Relaxed structures: Fm-3m Na2O(110) on P-4m2 Si3Ge(112) [diamond structure (110)]

2 cells of Na2O(110) on 1 of Si3Ge(112), with [001] along [1-10]; the film is strained by +0.4% and +0.2% in the plane and −0.1% along its normal. The learned potential PET-MAD placed the film on the substrate, for up to three pairs of terminations. DFT then relaxed up to 6 Å on each side of the interface, with the rest of the substrate held and the rest of the film rigid, and the same atoms of each slab alone.

The interface (12 Ge, 4 H, 40 Na, 20 O and 36 Si atoms), relaxed in r2SCAN+rVV10:
112
Lattice="5.4703 0 0 0 7.7543 0 0 0 56" pbc="T T F"
H 3.58 1.839 7.087
H 0.528 3.796 7.072
H 3.625 5.804 7.056
H 0.485 7.722 7.099
Si 2.723 1.865 8.313
Si 1.407 3.798 8.28
Ge 2.717 5.775 8.296
Si 1.353 7.719 8.315
Si 4.115 1.853 10.2
Ge 0.006 3.818 10.208
Si 4.096 5.774 10.235
Si 5.467 7.686 10.228
Si 1.374 7.663 12.132
Ge 2.735 1.874 12.151
Si 1.366 3.836 12.175
Si 2.737 5.747 12.156
Si 4.103 1.885 14.108
Si 0 3.805 14.088
Si 4.103 5.724 14.069
Ge 0 7.682 14.088
Si 2.735 1.875 16.027
Si 1.368 3.794 16.008
Ge 2.735 5.752 16.027
Si 1.368 7.71 16.046
Si 4.103 1.865 17.946
Ge 0 3.823 17.965
Si 4.103 5.781 17.985
Si 0 7.7 17.965
Ge 2.735 1.893 19.904
Si 1.368 3.851 19.923
Si 2.735 5.77 19.904
Si 1.368 7.69 19.885
Si 0 3.841 21.843
Si 4.103 5.76 21.823
Ge 0 7.718 21.843
Si 4.103 1.922 21.862
Si 2.735 1.911 23.781
Si 1.368 3.831 23.762
Ge 2.735 5.789 23.781
Si 1.368 7.746 23.8
Si 4.092 1.887 25.748
Ge 5.459 3.841 25.676
Si 5.459 7.726 25.681
Si 4.103 5.803 25.781
Si 1.395 7.701 27.536
Si 1.406 3.865 27.568
Si 2.747 5.788 27.749
Ge 2.756 1.9 27.776
Si 0.049 3.865 29.416
Ge 0.079 7.698 29.451
Si 4.287 1.919 29.708
Si 4.215 5.767 29.673
Na 2.399 3.818 30.791
Na 2.436 7.743 30.775
O 3.675 1.913 31.322
O 3.611 5.772 31.288
Na 4.998 3.881 32.007
Na 4.999 7.676 32.02
Na 2.339 1.901 33.336
Na 2.34 5.778 33.29
O 0.962 3.839 33.751
O 0.96 7.718 33.757
Na 5.236 1.903 33.869
Na 5.282 5.776 33.967
Na 2.386 3.844 35.54
Na 2.386 7.712 35.542
O 3.755 1.901 35.586
O 3.76 5.777 35.606
Na 5.096 3.821 35.708
Na 5.095 7.734 35.708
Na 2.389 1.9 37.562
Na 5.124 1.9 37.562
O 1.022 3.839 37.562
Na 2.389 5.778 37.562
Na 5.124 5.778 37.562
O 1.022 7.716 37.562
O 3.757 1.9 39.49
Na 2.389 3.839 39.49
Na 5.124 3.839 39.49
O 3.757 5.778 39.49
Na 2.389 7.716 39.49
Na 5.124 7.716 39.49
Na 2.389 1.9 41.418
Na 5.124 1.9 41.418
O 1.022 3.839 41.418
Na 2.389 5.778 41.418
Na 5.124 5.778 41.418
O 1.022 7.716 41.418
O 3.757 1.9 43.346
Na 2.389 3.839 43.346
Na 5.124 3.839 43.346
O 3.757 5.778 43.346
Na 2.389 7.716 43.346
Na 5.124 7.716 43.346
O 1.023 3.839 45.244
O 1.023 7.716 45.244
Na 2.387 1.901 45.262
Na 5.132 1.901 45.262
Na 2.387 5.778 45.262
Na 5.132 5.778 45.262
Na 2.393 3.839 47.169
Na 5.116 3.84 47.169
Na 2.393 7.716 47.169
Na 5.116 7.717 47.169
O 3.757 1.9 47.252
O 3.757 5.777 47.252
O 1.021 3.841 48.986
O 1.021 7.718 48.986
Na 2.286 1.9 49.14
Na 5.232 1.904 49.137
Na 2.286 5.777 49.14
Na 5.232 5.781 49.137

The strained slab of Fm-3m Na2O(110) alone (40 Na and 20 O atoms), relaxed in r2SCAN+rVV10:
60
Lattice="5.4703 0 0 0 7.7543 0 0 0 30.72" pbc="T T F"
Na 2.621 3.834 6.661
Na 5.145 3.833 6.659
Na 2.621 7.711 6.661
Na 5.145 7.71 6.659
O 3.883 1.895 6.81
O 3.883 5.772 6.81
O 1.147 3.834 8.547
O 1.147 7.711 8.547
Na 2.506 1.895 8.619
Na 5.258 1.895 8.62
Na 2.506 5.772 8.619
Na 5.258 5.772 8.62
Na 2.518 3.834 10.531
Na 5.245 3.833 10.531
Na 2.518 7.711 10.531
Na 5.245 7.71 10.531
O 3.881 1.895 10.558
O 3.881 5.772 10.558
Na 2.514 1.895 12.469
Na 5.249 1.895 12.469
O 1.146 3.833 12.469
Na 2.514 5.772 12.469
Na 5.249 5.772 12.469
O 1.146 7.71 12.469
O 3.881 1.895 14.397
Na 2.514 3.833 14.397
Na 5.249 3.833 14.397
O 3.881 5.772 14.397
Na 2.514 7.71 14.397
Na 5.249 7.71 14.397
Na 2.514 1.895 16.325
Na 5.249 1.895 16.325
O 1.146 3.833 16.325
Na 2.514 5.772 16.325
Na 5.249 5.772 16.325
O 1.146 7.71 16.325
O 3.881 1.895 18.253
Na 2.514 3.833 18.253
Na 5.249 3.833 18.253
O 3.881 5.772 18.253
Na 2.514 7.71 18.253
Na 5.249 7.71 18.253
Na 2.512 1.895 20.17
Na 5.256 1.895 20.169
O 1.148 3.833 20.152
Na 2.512 5.773 20.17
Na 5.256 5.772 20.169
O 1.148 7.71 20.152
Na 2.518 3.833 22.077
Na 5.24 3.834 22.076
Na 2.518 7.71 22.077
Na 5.24 7.711 22.076
O 3.882 1.895 22.16
O 3.882 5.772 22.16
O 1.145 3.835 23.893
O 1.145 7.713 23.893
Na 2.41 1.894 24.047
Na 5.357 1.898 24.044
Na 2.41 5.771 24.047
Na 5.357 5.775 24.044
